Relaxed crystal structures

Cs3LiPb4 (R3m), relaxed in r2SCAN:
{"group": "R3m", "cell": {"a": 14.248, "c": 7.3}, "sites": [["Cs", "9b", 0.1511, 0.8489, 0.335], ["Li", "3a", 0, 0, 0.5243], ["Pb", "3a", 0, 0, 0.1447], ["Pb", "9b", 0.075, 0.925, 0.8197]]}

Cs3KPb4 (P-4n2), relaxed in r2SCAN:
{"group": "P-4n2", "cell": {"a": 9.08, "c": 10.058}, "sites": [["Cs", "4f", 0.3459, 0.1541, 0.25], ["Cs", "2b", 0, 0, 0.5], ["K", "2c", 0, 0.5, 0.25], ["Pb", "8i", 0.1523, 0.0804, 0.8913]]}

Cs3TlPb4 (Cmcm), relaxed in r2SCAN:
{"group": "Cmcm", "cell": {"a": 12.826, "b": 11.037, "c": 11.44}, "sites": [["Cs", "4c", 0, 0.6974, 0.25], ["Cs", "8e", 0.222, 0, 0], ["Tl", "4c", 0, 0.0749, 0.25], ["Pb", "8f", 0, 0.3459, 0.3919], ["Pb", "8g", 0.183, 0.2521, 0.25]]}

Cs3LiPb4 (P-4m2), relaxed in r2SCAN:
{"group": "P-4m2", "cell": {"a": 7.348, "c": 7.031}, "sites": [["Cs", "2g", 0, 0.5, 0.3499], ["Cs", "1b", 0.5, 0.5, 0], ["Li", "1d", 0, 0, 0.5], ["Pb", "4j", 0.2193, 0, 0.147]]}

Cs3RbPb4 (Cc), relaxed in r2SCAN:
{"group": "Cc", "cell": {"a": 15.582, "b": 7.934, "c": 14.397, "beta": 115.86}, "sites": [["Cs", "4a", 0.351, 0.671, 0.358], ["Cs", "4a", 0.6302, 0.6738, 0.1507], ["Cs", "4a", 0.6346, 0.9166, 0.4637], ["Rb", "4a", 0.3492, 0.9276, 0.0447], ["Pb", "4a", 0.4169, 0.1736, 0.3036], ["Pb", "4a", 0.5597, 0.1725, 0.1983], ["Pb", "4a", 0.5804, 0.4325, 0.3625], ["Pb", "4a", 0.4043, 0.4454, 0.1474]]}

Cs3GaPb4 (Cmcm), relaxed in r2SCAN:
{"group": "Cmcm", "cell": {"a": 12.668, "b": 10.906, "c": 11.451}, "sites": [["Cs", "4c", 0, 0.7119, 0.25], ["Cs", "8e", 0.2152, 0, 0], ["Ga", "4c", 0, 0.102, 0.25], ["Pb", "8f", 0, 0.3555, 0.3901], ["Pb", "8g", 0.1808, 0.2442, 0.25]]}

Cs3GaPb4 (Cmc21), relaxed in r2SCAN:
{"group": "Cmc2_1", "cell": {"a": 12.583, "b": 10.668, "c": 11.588}, "sites": [["Cs", "4a", 0, 0.6679, 0.25], ["Cs", "8b", 0.2188, 0.0003, 0.0193], ["Ga", "4a", 0, 0.3351, 0.3862], ["Pb", "4a", 0, 0.0719, 0.2639], ["Pb", "4a", 0, 0.3117, 0.1062], ["Pb", "8b", 0.1822, 0.2662, 0.277]]}
